Relaxed structures from a DFT study of atomic H adsorbed on Al/Ni-terminated NiAl(110) precovered with 4.3 I per nm²

They can include metastable forms and reference structures, such as a clean host or a free molecule. Learned potentials proposed many of the starting structures, and made any amorphous part.

A slab (Al32HI4Ni32), relaxed in rev-vdW-DF2 with the first 32 atoms held:
69
Lattice="9.9787 0 0 -3.3262 9.408 0 0 0 22.5" pbc="T T F"
Ni 0 0 6
Al 2.495 0 6
Ni 4.989 0 6
Al 7.484 0 6
Al -0.832 2.352 6
Ni 1.663 2.352 6
Al 4.158 2.352 6
Ni 6.652 2.352 6
Ni -1.663 4.704 6
Al 0.832 4.704 6
Ni 3.326 4.704 6
Al 5.821 4.704 6
Al -2.495 7.056 6
Ni 0 7.056 6
Al 2.495 7.056 6
Ni 4.989 7.056 6
Al 0.832 1.176 8.037
Ni 3.326 1.176 8.037
Al 5.821 1.176 8.037
Ni 8.316 1.176 8.037
Ni 0 3.528 8.037
Al 2.495 3.528 8.037
Ni 4.989 3.528 8.037
Al 7.484 3.528 8.037
Al -0.832 5.88 8.037
Ni 1.663 5.88 8.037
Al 4.158 5.88 8.037
Ni 6.653 5.88 8.037
Ni -1.663 8.232 8.037
Al 0.832 8.232 8.037
Ni 3.326 8.232 8.037
Al 5.821 8.232 8.037
Al 2.48 0.011 10.038
Al 5.827 4.7 10.04
Al 2.491 7.059 10.035
Ni 6.657 2.345 10.067
Al -0.831 2.352 10.057
Ni 1.666 2.364 10.08
Al 4.162 2.354 10.052
Ni -1.655 4.702 10.067
Al 0.84 4.715 10.063
Ni 3.32 4.715 10.082
Ni 0.006 7.063 10.068
Ni 4.977 7.058 10.082
Al 7.483 7.051 10.052
Ni 1.659 9.4 10.068
Al 4.15 9.397 10.063
Ni 6.642 9.402 10.08
Ni 3.331 1.177 12.02
Ni 8.293 1.175 12.026
Ni -0.007 3.55 12.026
Ni 5.018 3.513 12.022
Ni 6.676 5.858 12.022
Ni -1.662 8.227 12.02
Al 0.805 8.25 12.049
Al 0.775 1.216 12.066
Al 5.782 1.197 12.08
Al 2.554 3.501 12.084
Al 7.535 3.492 12.087
Al -0.864 5.909 12.08
Ni 1.695 5.932 12.087
Al 4.169 5.872 12.058
Ni 3.288 8.184 12.087
Al 5.866 8.185 12.084
H 2.161 7.292 12.978
I 2.283 0.149 14.283
I 1.056 4.453 14.311
I 5.665 4.814 14.295
I 4.47 9.281 14.311

A slab (Al32HI4Ni32), relaxed in rev-vdW-DF2 with the first 32 atoms held:
69
Lattice="9.9787 0 0 -3.3262 9.408 0 0 0 22.5" pbc="T T F"
Ni 0 0 6
Al 2.495 0 6
Ni 4.989 0 6
Al 7.484 0 6
Al -0.832 2.352 6
Ni 1.663 2.352 6
Al 4.158 2.352 6
Ni 6.652 2.352 6
Ni -1.663 4.704 6
Al 0.832 4.704 6
Ni 3.326 4.704 6
Al 5.821 4.704 6
Al -2.495 7.056 6
Ni 0 7.056 6
Al 2.495 7.056 6
Ni 4.989 7.056 6
Al 0.832 1.176 8.037
Ni 3.326 1.176 8.037
Al 5.821 1.176 8.037
Ni 8.316 1.176 8.037
Ni 0 3.528 8.037
Al 2.495 3.528 8.037
Ni 4.989 3.528 8.037
Al 7.484 3.528 8.037
Al -0.832 5.88 8.037
Ni 1.663 5.88 8.037
Al 4.158 5.88 8.037
Ni 6.653 5.88 8.037
Ni -1.663 8.232 8.037
Al 0.832 8.232 8.037
Ni 3.326 8.232 8.037
Al 5.821 8.232 8.037
Al 4.151 2.357 10.044
Al -2.482 7.047 10.041
Al 4.16 9.406 10.031
Al 2.502 0 10.053
Ni 1.657 2.35 10.074
Ni 6.659 2.338 10.076
Al 9.143 2.339 10.06
Al 0.83 4.705 10.052
Ni 3.326 4.71 10.074
Al 5.823 4.698 10.053
Ni 8.314 4.692 10.073
Ni 0.011 7.061 10.073
Al 2.505 7.064 10.06
Ni 4.994 7.06 10.077
Ni 1.678 9.407 10.076
Ni 6.65 9.402 10.076
Ni 3.322 1.176 12.027
Ni -0.013 3.528 12.018
Ni 4.988 3.532 12.027
Ni 1.659 5.892 12.018
Ni 6.666 5.863 12.026
Ni -1.642 8.225 12.026
Al 5.846 8.215 12.045
Al 0.873 1.143 12.077
Ni 8.269 1.134 12.081
Al 5.805 1.187 12.069
Al 7.442 3.544 12.092
Al 2.439 3.568 12.072
Al -0.786 5.848 12.075
Al 4.203 5.852 12.077
Al 0.802 8.266 12.092
Ni 3.35 8.289 12.081
H 4.464 9.191 12.96
I -0.648 2.328 14.309
I 3.942 2.507 14.293
I 2.582 6.888 14.309
I 7.357 7.149 14.298

A slab (Al32HI4Ni32), relaxed in rev-vdW-DF2 with the first 32 atoms held:
69
Lattice="9.9787 0 0 -3.3262 9.408 0 0 0 22.5" pbc="T T F"
Ni 0 0 6
Al 2.495 0 6
Ni 4.989 0 6
Al 7.484 0 6
Al -0.832 2.352 6
Ni 1.663 2.352 6
Al 4.158 2.352 6
Ni 6.652 2.352 6
Ni -1.663 4.704 6
Al 0.832 4.704 6
Ni 3.326 4.704 6
Al 5.821 4.704 6
Al -2.495 7.056 6
Ni 0 7.056 6
Al 2.495 7.056 6
Ni 4.989 7.056 6
Al 0.832 1.176 8.037
Ni 3.326 1.176 8.037
Al 5.821 1.176 8.037
Ni 8.316 1.176 8.037
Ni 0 3.528 8.037
Al 2.495 3.528 8.037
Ni 4.989 3.528 8.037
Al 7.484 3.528 8.037
Al -0.832 5.88 8.037
Ni 1.663 5.88 8.037
Al 4.158 5.88 8.037
Ni 6.653 5.88 8.037
Ni -1.663 8.232 8.037
Al 0.832 8.232 8.037
Ni 3.326 8.232 8.037
Al 5.821 8.232 8.037
Al 4.152 2.356 10.04
Al -2.479 7.046 10.038
Al 4.163 9.406 10.035
Al 2.497 0.005 10.051
Ni 6.659 2.34 10.084
Al 9.14 2.341 10.062
Ni 1.655 2.353 10.066
Al 0.83 4.703 10.057
Ni 3.32 4.71 10.067
Al 5.816 4.701 10.051
Ni 8.312 4.692 10.081
Ni 0.011 7.061 10.08
Al 2.503 7.067 10.063
Ni 4.994 7.065 10.069
Ni 1.678 9.405 10.082
Ni 6.649 9.402 10.068
Ni 3.305 1.198 12.022
Ni 0.004 3.504 12.028
Ni 4.96 3.543 12.023
Ni 1.685 5.878 12.025
Ni 6.646 5.879 12.02
Ni -1.662 8.238 12.02
Al 5.849 8.215 12.05
Al 0.867 1.147 12.081
Ni 8.285 1.126 12.088
Al 5.811 1.183 12.059
Al 2.442 3.562 12.087
Al 7.424 3.555 12.085
Al -0.775 5.84 12.066
Al 4.195 5.859 12.08
Al 0.788 8.278 12.084
Ni 3.368 8.28 12.086
H 4.49 9.176 12.977
I 4.32 2.239 14.296
I 8.916 2.61 14.315
I -2.29 6.91 14.282
I 2.19 7.179 14.308

A slab (Al32HI4Ni32), relaxed in rev-vdW-DF2 with the first 32 atoms held:
69
Lattice="9.9787 0 0 -3.3262 9.408 0 0 0 22.5" pbc="T T F"
Ni 0 0 6
Al 2.495 0 6
Ni 4.989 0 6
Al 7.484 0 6
Al -0.832 2.352 6
Ni 1.663 2.352 6
Al 4.158 2.352 6
Ni 6.652 2.352 6
Ni -1.663 4.704 6
Al 0.832 4.704 6
Ni 3.326 4.704 6
Al 5.821 4.704 6
Al -2.495 7.056 6
Ni 0 7.056 6
Al 2.495 7.056 6
Ni 4.989 7.056 6
Al 0.832 1.176 8.037
Ni 3.326 1.176 8.037
Al 5.821 1.176 8.037
Ni 8.316 1.176 8.037
Ni 0 3.528 8.037
Al 2.495 3.528 8.037
Ni 4.989 3.528 8.037
Al 7.484 3.528 8.037
Al -0.832 5.88 8.037
Ni 1.663 5.88 8.037
Al 4.158 5.88 8.037
Ni 6.653 5.88 8.037
Ni -1.663 8.232 8.037
Al 0.832 8.232 8.037
Ni 3.326 8.232 8.037
Al 5.821 8.232 8.037
Al -0.831 2.374 10.048
Al 0.814 4.719 10.045
Al 2.487 7.065 10.019
Al 7.474 7.066 10.039
Al 4.139 9.406 10.03
Ni 6.651 9.401 10.043
Al 2.476 0.016 10.068
Ni 4.97 0.008 10.069
Ni 6.663 2.35 10.094
Ni 1.652 2.363 10.084
Al 4.152 2.356 10.053
Ni 3.319 4.706 10.064
Al 5.821 4.693 10.063
Ni 8.296 4.714 10.11
Ni -0.007 7.074 10.071
Ni 4.978 7.058 10.078
Ni 3.308 1.193 12.04
Ni 8.293 1.188 11.973
Ni 4.989 3.517 12.035
Ni 0.006 3.556 12.015
Ni 1.666 5.936 11.975
Ni 6.647 5.898 11.997
Ni -1.683 8.227 12.025
Ni 3.267 8.239 11.991
Al 0.796 1.176 12.098
Al 5.855 1.16 12.107
Al 2.431 3.578 12.077
Al 4.197 5.846 12.066
Al -0.807 5.885 12.099
Al 0.759 8.286 12.101
Al 5.726 8.306 12.069
Al 7.452 3.542 12.188
H 9.222 0.853 13.201
I 3.893 2.554 14.295
I 2.654 6.912 14.254
I 7.07 7.354 14.261
I -0.764 4.031 14.505

A slab (Al32HI4Ni32), relaxed in rev-vdW-DF2 with the first 32 atoms held:
69
Lattice="9.9787 0 0 -3.3262 9.408 0 0 0 22.5" pbc="T T F"
Ni 0 0 6
Al 2.495 0 6
Ni 4.989 0 6
Al 7.484 0 6
Al -0.832 2.352 6
Ni 1.663 2.352 6
Al 4.158 2.352 6
Ni 6.652 2.352 6
Ni -1.663 4.704 6
Al 0.832 4.704 6
Ni 3.326 4.704 6
Al 5.821 4.704 6
Al -2.495 7.056 6
Ni 0 7.056 6
Al 2.495 7.056 6
Ni 4.989 7.056 6
Al 0.832 1.176 8.037
Ni 3.326 1.176 8.037
Al 5.821 1.176 8.037
Ni 8.316 1.176 8.037
Ni 0 3.528 8.037
Al 2.495 3.528 8.037
Ni 4.989 3.528 8.037
Al 7.484 3.528 8.037
Al -0.832 5.88 8.037
Ni 1.663 5.88 8.037
Al 4.158 5.88 8.037
Ni 6.653 5.88 8.037
Ni -1.663 8.232 8.037
Al 0.832 8.232 8.037
Ni 3.326 8.232 8.037
Al 5.821 8.232 8.037
Al 2.494 0.003 9.98
Al 0.832 4.707 10.016
Ni 0.011 0.005 10.108
Ni 6.656 2.348 10.082
Al 9.146 2.343 10.054
Ni 1.649 2.36 10.056
Al 4.17 2.355 10.052
Ni -1.66 4.71 10.078
Ni 3.324 4.698 10.066
Al 5.823 4.701 10.051
Ni 0.011 7.052 10.055
Al 2.497 7.064 10.056
Ni 4.988 7.056 10.076
Al 7.47 7.055 10.052
Ni 1.65 9.404 10.103
Al 4.157 9.405 10.083
Ni 3.271 1.116 11.952
Ni 8.305 1.196 12.037
Ni 4.983 3.518 12.031
Ni 0.01 3.573 11.967
Ni 1.666 5.831 11.97
Ni 6.643 5.9 12.029
Ni 3.339 8.204 12.042
Ni -1.606 8.295 11.95
Al 0.829 1.215 12.137
Al 5.789 1.185 12.136
Al 2.55 3.461 12.096
Al 7.521 3.507 12.086
Al 4.127 5.891 12.079
Al -0.888 5.955 12.094
Al 0.836 8.195 12.128
Al 5.851 8.219 12.147
H 2.447 0.035 12.949
I 0.761 4.75 14.246
I 5.976 4.602 14.288
I 9.306 0.679 14.481
I 2.317 8.752 14.478
